Relaxed point defects in Cu5Au6 (I4/mmm)

Each is one defect in a periodic cell, named by the atoms that it adds and removes. Nearby atoms may have rearranged, and its site needn't be the most stable one. Unless it was free, the lattice is the bulk crystal's, which may come from another functional.

One Cu vacancy (Au60Cu49), relaxed in r2SCAN:
109
Lattice="8.5187 -2.8396 0 2.8396 8.5187 0 7.0989 15.6176 20.2264" pbc="T T T"
Cu 2.815 -0.001 0.02
Cu 5.686 -0.01 0.012
Cu 8.521 -0.025 0.021
Cu 2.829 2.832 0.013
Cu 5.679 2.84 0.01
Cu 8.527 2.845 0.013
Cu 2.837 5.703 0.021
Cu 5.672 5.689 0.011
Cu 8.543 5.678 0.02
Cu 11.358 5.679 0.029
Au 4.255 1.422 1.801
Au 7.099 1.414 1.8
Au 9.94 1.42 1.799
Au 4.262 4.267 1.8
Au 7.106 4.259 1.801
Au 7.1 7.099 1.795
Au 1.401 1.4 1.861
Au 9.959 4.278 1.861
Au 4.242 7.119 1.855
Au 9.958 7.078 1.856
Cu 2.844 2.841 3.607
Cu 5.681 2.841 3.607
Cu 8.519 2.842 3.606
Cu 2.843 5.651 3.608
Cu 5.681 5.682 3.606
Cu 8.489 5.683 3.607
Cu 5.714 8.518 3.606
Cu 8.522 8.519 3.607
Cu 11.359 8.55 3.606
Au 4.243 9.922 5.35
Au 4.264 4.269 5.411
Au 7.108 4.261 5.411
Au 9.962 4.283 5.351
Au 4.243 7.123 5.355
Au 7.102 7.102 5.416
Au 9.961 7.082 5.356
Au 7.097 9.942 5.412
Au 9.94 9.934 5.411
Au 12.781 9.941 5.413
Cu 2.842 5.707 7.197
Cu 5.676 5.694 7.205
Cu 8.547 5.683 7.198
Cu 11.363 5.682 7.189
Cu 5.658 8.522 7.198
Cu 8.531 8.511 7.207
Cu 11.364 8.497 7.197
Cu 5.674 11.356 7.204
Cu 8.523 11.361 7.208
Cu 11.372 11.368 7.204
Au 4.261 7.105 8.998
Au 7.103 7.102 8.982
Au 9.946 7.099 8.999
Au 4.262 9.94 8.998
Au 7.1 9.94 8.983
Au 9.945 9.938 8.983
Au 12.784 9.942 8.981
Au 7.103 12.785 8.984
Au 9.947 12.783 8.983
Au 12.785 12.782 8.998
Au 5.677 8.517 11.221
Au 8.513 8.517 11.217
Au 11.354 8.518 11.219
Au 5.676 11.357 11.219
Au 8.515 11.356 11.21
Au 11.353 11.354 11.218
Au 14.194 11.354 11.221
Au 8.515 14.195 11.22
Au 11.352 14.196 11.219
Au 14.193 14.195 11.231
Cu 7.098 9.938 13.006
Cu 9.933 9.937 13.006
Cu 12.773 9.936 13.007
Cu 7.098 12.775 13.007
Cu 9.932 12.773 13.005
Cu 12.771 12.771 13.007
Cu 7.098 15.613 13.01
Cu 9.935 15.616 13.008
Cu 12.772 15.618 13.006
Cu 15.616 15.617 13.008
Au 5.677 11.356 14.818
Au 8.517 11.356 14.82
Au 11.354 11.355 14.822
Au 14.193 11.355 14.821
Au 8.516 14.195 14.822
Au 11.355 14.195 14.818
Au 14.194 14.196 14.817
Au 8.518 17.037 14.823
Au 11.356 17.036 14.822
Au 14.193 17.035 14.82
Cu 7.095 12.77 16.626
Cu 9.939 12.775 16.629
Cu 12.771 12.78 16.625
Cu 7.095 15.617 16.618
Cu 9.943 15.612 16.627
Cu 12.773 15.617 16.628
Cu 15.615 15.621 16.625
Cu 9.939 18.46 16.629
Cu 12.775 18.455 16.634
Cu 15.613 18.451 16.628
Au 8.515 14.199 18.425
Au 11.358 14.196 18.444
Au 14.199 14.195 18.427
Au 8.515 17.035 18.425
Au 11.353 17.035 18.44
Au 14.197 17.034 18.44
Au 8.516 19.876 18.444
Au 11.356 19.879 18.442
Au 14.201 19.877 18.44
Au 17.038 19.877 18.426

One Au vacancy (Au59Cu50), relaxed in r2SCAN:
109
Lattice="8.5187 -2.8396 0 2.8396 8.5187 0 7.0989 15.6176 20.2264" pbc="T T T"
Au 4.265 1.413 1.749
Au 9.943 1.41 1.74
Au 4.263 4.256 1.743
Au 1.423 1.412 1.782
Au 7.111 1.416 1.758
Au 7.112 4.262 1.75
Au 9.946 4.255 1.782
Au 4.258 7.096 1.76
Au 7.102 7.097 1.757
Au 9.946 7.094 1.811
Cu 2.851 2.844 3.57
Cu 5.685 2.839 3.564
Cu 8.523 2.829 3.574
Cu 2.849 5.663 3.574
Cu 5.684 5.671 3.57
Cu 8.51 5.673 3.582
Cu 11.373 5.664 3.591
Cu 5.691 8.509 3.577
Cu 8.515 8.527 3.579
Cu 11.374 8.531 3.583
Au 4.268 4.255 5.388
Au 7.103 4.254 5.387
Au 9.943 4.253 5.384
Au 4.268 7.092 5.393
Au 7.104 7.096 5.39
Au 9.945 7.096 5.38
Au 4.27 9.935 5.386
Au 7.106 9.938 5.388
Au 9.944 9.937 5.39
Au 12.787 9.935 5.394
Cu 2.847 5.675 7.207
Cu 5.689 5.673 7.208
Cu 8.53 5.675 7.203
Cu 11.363 5.679 7.203
Cu 5.688 8.519 7.207
Cu 8.529 8.515 7.206
Cu 11.363 8.512 7.205
Cu 5.686 11.354 7.208
Cu 8.528 11.355 7.208
Cu 11.365 11.355 7.208
Au 4.269 7.096 8.989
Au 7.111 7.094 8.997
Au 9.947 7.095 9
Au 4.267 9.936 9
Au 7.109 9.936 8.997
Au 9.947 9.934 9.004
Au 12.785 9.933 8.997
Au 7.108 12.772 8.999
Au 9.949 12.774 9
Au 12.786 12.775 8.998
Au 5.681 8.507 11.225
Au 8.518 8.51 11.238
Au 11.363 8.508 11.241
Au 5.683 11.349 11.243
Au 11.363 11.349 11.24
Au 14.202 11.348 11.226
Au 8.519 11.351 11.244
Au 8.521 14.189 11.227
Au 11.361 14.188 11.244
Au 14.203 14.186 11.232
Cu 7.094 9.92 13.031
Cu 9.941 9.931 13.026
Cu 12.793 9.937 13.028
Cu 7.099 12.788 13.037
Cu 9.935 12.773 13.026
Cu 12.801 12.759 13.026
Cu 7.108 15.601 13.036
Cu 9.92 15.612 13.032
Cu 12.784 15.607 13.019
Cu 15.633 15.589 13.028
Au 5.682 11.344 14.828
Au 8.526 11.352 14.836
Au 11.372 11.352 14.832
Au 11.364 14.192 14.811
Au 14.226 14.165 14.846
Au 11.362 17.027 14.835
Au 14.202 17.024 14.82
Au 14.222 11.369 14.891
Au 8.505 14.204 14.872
Au 8.502 17.005 14.889
Cu 7.097 12.747 16.633
Cu 9.953 12.785 16.631
Cu 12.785 12.829 16.631
Cu 9.974 15.601 16.631
Cu 12.832 15.56 16.639
Cu 15.568 15.606 16.629
Cu 9.933 18.435 16.636
Cu 12.797 18.44 16.633
Cu 15.624 18.451 16.634
Au 8.404 16.994 18.324
Au 17.075 19.988 18.327
Au 8.514 14.211 18.373
Au 11.427 14.198 18.427
Cu 14.199 14.196 18.399
Au 11.35 17.022 18.417
Au 14.204 16.967 18.42
Au 8.515 19.869 18.419
Au 11.365 19.872 18.418
Au 14.225 19.87 18.413
Cu 15.577 12.818 20.165
Cu 15.587 15.538 20.168
Cu 9.911 15.621 20.175
Cu 12.832 15.567 20.192
Cu 9.915 18.421 20.176
Cu 12.799 18.444 20.184
Cu 15.643 18.469 20.178
Cu 9.919 21.33 20.168
Cu 12.789 21.309 20.184
Cu 15.697 21.331 20.171
